Relaxed point defects in InSeS (P21/c)

Each is one defect in a periodic cell, named by the atoms that it adds and removes. Nearby atoms may have rearranged, and its site needn't be the most stable one. Unless it was free, the lattice is the bulk crystal's, which may come from another functional.

One interstitial Pd atom (In16PdS16Se16, charge +2), loosely relaxed in r2SCAN+rVV10:
49
Lattice="0.2276 -8.5761 -6.6866 -0.2276 -8.5761 6.6866 -10.5756 0 -6.7206" pbc="T T T"
In -9.831 -8.07 -11.503
S -9.381 -7.233 -9.241
In -10.349 -13.58 -8.455
In -5.413 -9.308 -8.35
In -10.107 -4.95 -8.325
S -6.179 -11.578 -7.308
Se -7.053 -7.77 -6.861
Se -3.335 -9.443 -6.604
Se -8.68 -9.398 -6.284
S -4.198 -5.69 -6.095
S -10.353 -14.467 -5.98
S -9.542 -5.62 -6.021
Pd -1.888 -6.045 -5.871
In -5.357 -12.273 -5.063
In -5.062 -8.007 -5.043
In -10.469 -7.815 -5.016
In -5.398 -3.538 -4.959
S -0.748 -9.86 -3.96
S -6.242 -1.308 -4
S -6.057 -10.052 -3.916
Se -7.164 -5.125 -3.67
Se -1.758 -4.939 -3.688
Se -7.166 -13.717 -3.645
Se -1.741 -13.7 -3.627
Se -3.335 -11.989 -3.179
Se -8.733 -11.981 -3.135
Se -8.757 -3.47 -3.073
Se -3.451 -3.388 -3.09
S -4.661 -15.705 -2.791
S -4.337 -7.22 -2.797
S -9.724 -7.196 -2.686
In -5.101 -13.443 -1.753
In -5.206 -4.991 -1.753
In -5.359 -9.284 -1.652
In -0.063 -9.279 -1.553
Se -2.15 -16.367 -0.885
S -6.288 -11.54 -0.588
S -0.791 -11.539 -0.554
S -0.871 -2.992 -0.618
Se -7.259 -7.747 -0.357
Se -1.846 -7.738 -0.271
Se -8.791 -9.473 0.223
Se -3.462 -9.39 0.3
S -4.392 -5.66 0.508
In -5.321 -7.839 1.567
In -0.169 -3.593 1.724
In -0.14 -11.91 1.806
S -1.076 -9.81 2.814
In -0.226 -9.288 5.119

One interstitial Pd atom (In16PdS16Se16, charge +4), loosely relaxed in r2SCAN+rVV10:
49
Lattice="0.2276 -8.5761 -6.6866 -0.2276 -8.5761 6.6866 -10.5756 0 -6.7206" pbc="T T T"
In -9.867 -8.045 -11.525
S -9.377 -7.217 -9.28
In -10.359 -13.601 -8.526
In -10.138 -4.988 -8.329
In -5.477 -9.51 -8.16
S -6.242 -11.713 -7.268
Se -7.048 -7.792 -6.889
Se -3.266 -9.266 -6.59
Se -8.676 -9.415 -6.314
Pd -2.209 -5.908 -6.063
S -4.469 -5.55 -6.057
S -9.54 -5.598 -6.026
In -10.431 -7.827 -5.051
In -5.303 -12.211 -5.027
In -5.099 -7.947 -5.004
In -5.47 -3.348 -4.902
S -0.76 -9.85 -3.987
S -6.078 -10.01 -3.924
S -6.223 -1.07 -3.88
Se -1.876 -4.976 -3.808
Se -7.104 -13.718 -3.692
Se -1.762 -13.685 -3.676
Se -7.162 -5.043 -3.726
Se -8.771 -12.081 -3.24
Se -3.318 -11.965 -3.147
Se -8.775 -3.453 -3.056
Se -3.483 -3.397 -3.067
S -4.26 -7.215 -2.779
S -9.707 -7.244 -2.706
S -4.441 -15.669 -2.506
In -10.419 -9.518 -1.792
In -5.215 -5.071 -1.758
In -5.21 -13.257 -1.709
In -5.363 -9.218 -1.658
In -0.032 -9.29 -1.586
Se -2.618 -16.04 -1.271
S -0.836 -2.936 -0.669
S -0.803 -11.559 -0.645
S -6.357 -11.36 -0.553
Se -7.192 -7.662 -0.288
Se -1.8 -7.747 -0.268
Se -8.716 -9.397 0.283
Se -3.387 -9.439 0.266
S -0.09 -14.58 0.592
S -4.377 -5.674 0.59
In -5.131 -7.879 1.545
In -0.214 -12.028 1.69
In -0.14 -3.539 1.695
S -0.99 -9.891 2.779

One interstitial Pd atom (In16PdS16Se16), relaxed in r2SCAN+rVV10:
49
Lattice="0.2276 -8.5761 -6.6866 -0.2276 -8.5761 6.6866 -10.5756 0 -6.7206" pbc="T T T"
In -10.3 -7.463 -11.765
S -9.534 -7.22 -9.384
In -10.304 -13.48 -8.353
In -5.431 -9.345 -8.393
In -10.203 -5.053 -8.305
Se -1.918 -7.949 -7.488
S -6.236 -11.599 -7.315
Se -7.132 -7.814 -6.959
Se -3.441 -9.555 -6.582
Se -8.792 -9.434 -6.433
S -9.257 -13.955 -6.14
S -4.33 -5.728 -6.144
S -9.617 -5.703 -5.989
Pd -2.034 -6.423 -5.635
In -5.148 -8.024 -5.092
In -5.44 -12.278 -5.049
In -10.558 -7.909 -5.021
In -5.402 -3.641 -4.971
S -0.634 -9.92 -4.079
S -6.205 -10.047 -3.964
S -6.224 -1.39 -4.029
Se -7.203 -5.173 -3.626
Se -1.716 -5.121 -3.631
Se -7.179 -13.713 -3.515
Se -1.799 -13.718 -3.521
Se -3.408 -11.993 -3.168
Se -8.801 -3.462 -3.155
Se -3.43 -3.484 -3.133
Se -8.782 -12.024 -2.992
S -4.64 -15.765 -2.817
S -4.458 -7.27 -2.807
S -9.998 -7.219 -2.671
In -5.155 -13.466 -1.746
In -5.505 -9.335 -1.672
In -0.144 -9.339 -1.705
In -5.235 -4.993 -1.741
S -6.34 -11.529 -0.561
S -0.992 -11.52 -0.574
S -0.997 -3.13 -0.619
Se -7.334 -7.788 -0.402
Se -1.89 -7.794 -0.293
Se -3.554 -9.405 0.264
Se -9.035 -9.234 0.445
S -4.45 -5.661 0.525
In -5.396 -7.858 1.542
In -0.079 -12.14 1.698
In -0.276 -3.675 1.728
S -0.973 -10.009 2.793
In -0.277 -9.458 5.153

One interstitial Pd atom (In16PdS16Se16, charge -2), loosely relaxed in r2SCAN+rVV10:
49
Lattice="0.2276 -8.5761 -6.6866 -0.2276 -8.5761 6.6866 -10.5756 0 -6.7206" pbc="T T T"
S -9.161 -7.453 -9.434
In -10.3 -5.258 -8.556
In -10.302 -13.557 -8.5
In -5.125 -9.649 -8.423
In -10.506 -9.343 -8.39
S -6.419 -11.679 -7.218
Se -6.928 -7.909 -7.06
Se -1.658 -7.808 -7.063
S -9.457 -14.216 -6.25
Se -8.619 -9.412 -6.341
Se -3.275 -9.335 -6.244
S -9.616 -5.647 -6.187
S -4.214 -5.508 -5.978
In -10.444 -7.849 -5.156
In -5.079 -7.751 -5.09
In -5.424 -12.278 -5.014
In -5.254 -3.164 -4.996
In 0.122 -7.58 -4.894
S -6.096 -9.97 -4.076
S -0.759 -9.906 -3.966
S -6.544 -1.115 -3.99
Se -7.094 -4.919 -3.876
Se -1.511 -5.558 -3.766
Se -1.739 -13.687 -3.68
Se -7.098 -13.782 -3.555
Se -8.82 -3.429 -3.22
Se -8.789 -12.163 -3.134
Se -3.392 -12.082 -3.107
S -9.83 -7.255 -2.831
S -4.388 -15.862 -2.686
S -4.529 -7.197 -2.706
Se -3.613 -3.048 -2.494
In -5.322 -4.926 -1.765
In -5.645 -9.345 -1.741
In -5.107 -13.607 -1.629
S -6.358 -11.529 -0.677
S -0.859 -3.051 -0.711
S -0.876 -11.546 -0.645
Se -7.337 -7.784 -0.403
Se -1.786 -7.763 -0.363
Se -3.558 -9.328 0.188
Se -9.03 -9.288 0.302
S -4.486 -5.679 0.553
In -0.218 -12.396 1.646
In -0.199 -3.555 1.6
In -5.418 -7.808 1.67
Pd -3.091 -10.694 2.071
S -0.83 -10.058 2.69
In -0.294 -9.359 5.081

One interstitial Pd atom (In16PdS16Se16, charge -1, atomic moments summing to 0.8 μB), relaxed in r2SCAN+rVV10:
49
Lattice="0.2276 -8.5761 -6.6866 -0.2276 -8.5761 6.6866 -10.5756 0 -6.7206" pbc="T T T"
In -10.319 -7.969 -11.758
S -9.638 -7.139 -9.451
In -10.353 -13.598 -8.377
In -5.196 -9.35 -8.369
In -10.215 -4.851 -8.44
S -6.202 -11.525 -7.301
Se -1.556 -8.054 -7.139
Se -6.974 -7.74 -6.964
Se -3.283 -9.518 -6.38
Se -8.692 -9.306 -6.387
S -4.155 -5.666 -6.139
S -9.565 -5.6 -6.121
S -10.063 -14.186 -5.967
In -5.016 -7.941 -5.067
In -10.561 -7.743 -5.071
In -5.447 -3.479 -5.073
In -5.397 -12.3 -5.026
S -6.045 -10.033 -3.956
S -6.251 -1.252 -4.003
S -0.774 -9.965 -3.899
Se -6.914 -14.1 -3.831
Se -7.161 -5.082 -3.683
Se -1.811 -4.841 -3.659
Se -1.705 -13.723 -3.572
Se -3.373 -12.118 -3.059
Se -8.997 -11.609 -3.053
Se -8.807 -3.477 -3.09
Se -3.552 -3.279 -3.131
S -4.461 -7.177 -2.778
S -4.043 -16.017 -2.708
S -9.752 -7.241 -2.735
In -5.115 -13.815 -1.868
In -10.517 -9.655 -1.89
In -5.206 -4.907 -1.747
In -5.432 -9.35 -1.626
In -0.098 -9.198 -1.599
S -6.313 -11.671 -0.731
S -0.823 -11.436 -0.578
S -1.021 -3.004 -0.574
Se -7.283 -7.785 -0.404
Se -1.941 -7.701 -0.366
Se -8.879 -9.379 0.324
Se -3.62 -9.233 0.34
S -4.266 -5.537 0.47
Pd -1.977 -14.431 0.728
In -0.203 -3.624 1.702
In -0.293 -11.696 1.827
In -5.509 -7.497 1.768
S -1.379 -9.593 2.733

One interstitial Pd atom (In16PdS16Se16, charge +1, atomic moments summing to 0.8 μB), loosely relaxed in r2SCAN+rVV10:
49
Lattice="0.2276 -8.5761 -6.6866 -0.2276 -8.5761 6.6866 -10.5756 0 -6.7206" pbc="T T T"
S -9.576 -7.264 -9.46
In -10.429 -13.554 -8.468
In -5.395 -9.358 -8.352
In -10.264 -5.042 -8.386
Se -1.796 -7.998 -7.373
S -6.259 -11.593 -7.29
Se -7.069 -7.77 -6.954
Se -3.402 -9.548 -6.524
Se -8.725 -9.386 -6.392
S -9.99 -14.284 -6.09
S -9.605 -5.675 -6.082
S -4.121 -5.694 -6.108
In -5.087 -7.974 -5.069
In -10.509 -7.863 -5.05
In -5.427 -12.247 -5.029
In 0.165 -7.985 -5.013
In -5.371 -3.615 -4.962
S -0.883 -9.98 -3.959
S -6.234 -1.384 -3.99
S -6.159 -10.012 -3.938
Se -7.204 -5.154 -3.662
Se -7.203 -13.731 -3.624
Se -1.806 -13.727 -3.639
Se -1.791 -5.036 -3.559
Se -8.796 -12.048 -3.097
Se -3.407 -12.044 -3.143
Se -8.819 -3.487 -3.125
Se -3.47 -3.416 -3.035
S -4.453 -7.224 -2.775
S -4.558 -15.791 -2.748
S -9.836 -7.238 -2.719
In -5.153 -13.53 -1.736
In -5.269 -4.987 -1.72
In -5.504 -9.288 -1.642
In -0.137 -9.258 -1.626
S -6.316 -11.579 -0.573
S -0.896 -11.491 -0.596
S -0.924 -3.03 -0.622
Se -7.348 -7.767 -0.283
Se -1.911 -7.737 -0.258
Se -8.947 -9.421 0.317
Se -3.545 -9.388 0.277
S -4.496 -5.671 0.551
Pd -1.914 -14.598 0.809
In -5.374 -7.872 1.618
In -0.18 -12.041 1.738
In -0.214 -3.644 1.688
S -1.061 -9.922 2.752
In -0.173 -9.438 5.033

One interstitial Pd atom (In16PdS16Se16, charge +3, atomic moments summing to 0.7 μB), loosely relaxed in r2SCAN+rVV10:
49
Lattice="0.2276 -8.5761 -6.6866 -0.2276 -8.5761 6.6866 -10.5756 0 -6.7206" pbc="T T T"
In -9.794 -8.076 -11.489
S -9.374 -7.229 -9.234
In -10.343 -13.576 -8.469
In -5.442 -9.385 -8.281
In -10.105 -4.952 -8.319
S -6.18 -11.626 -7.299
Se -7.046 -7.777 -6.862
Se -3.321 -9.415 -6.532
Se -8.678 -9.4 -6.292
S -4.292 -5.652 -6.081
S -10.459 -14.517 -6.017
S -9.531 -5.593 -6.019
Pd -1.998 -6.006 -5.934
In -5.312 -12.238 -5.053
In -5.089 -7.981 -5.007
In -10.459 -7.806 -5.041
In -5.428 -3.469 -4.949
S -0.746 -9.848 -3.961
S -6.276 -1.223 -3.963
S -6.066 -10.045 -3.917
Se -7.134 -13.731 -3.707
Se -7.165 -5.094 -3.689
Se -1.791 -4.944 -3.73
Se -1.729 -13.697 -3.64
Se -8.709 -12.035 -3.154
Se -3.329 -12.007 -3.146
Se -8.757 -3.455 -3.059
Se -3.47 -3.404 -3.079
S -4.302 -7.231 -2.777
S -4.475 -15.783 -2.672
S -9.716 -7.197 -2.702
In -5.14 -13.44 -1.751
In -5.209 -5.044 -1.75
In -5.365 -9.279 -1.643
In -0.055 -9.288 -1.556
Se -2.286 -16.324 -0.944
S -0.792 -11.551 -0.567
S -6.311 -11.508 -0.591
S -0.86 -2.958 -0.635
Se -7.225 -7.733 -0.324
Se -1.837 -7.742 -0.275
Se -8.79 -9.452 0.198
Se -3.433 -9.413 0.294
S -4.401 -5.677 0.549
In -5.228 -7.869 1.594
In -0.158 -3.558 1.72
In -0.138 -11.954 1.779
S -1.049 -9.835 2.777
In -0.188 -9.298 5.045
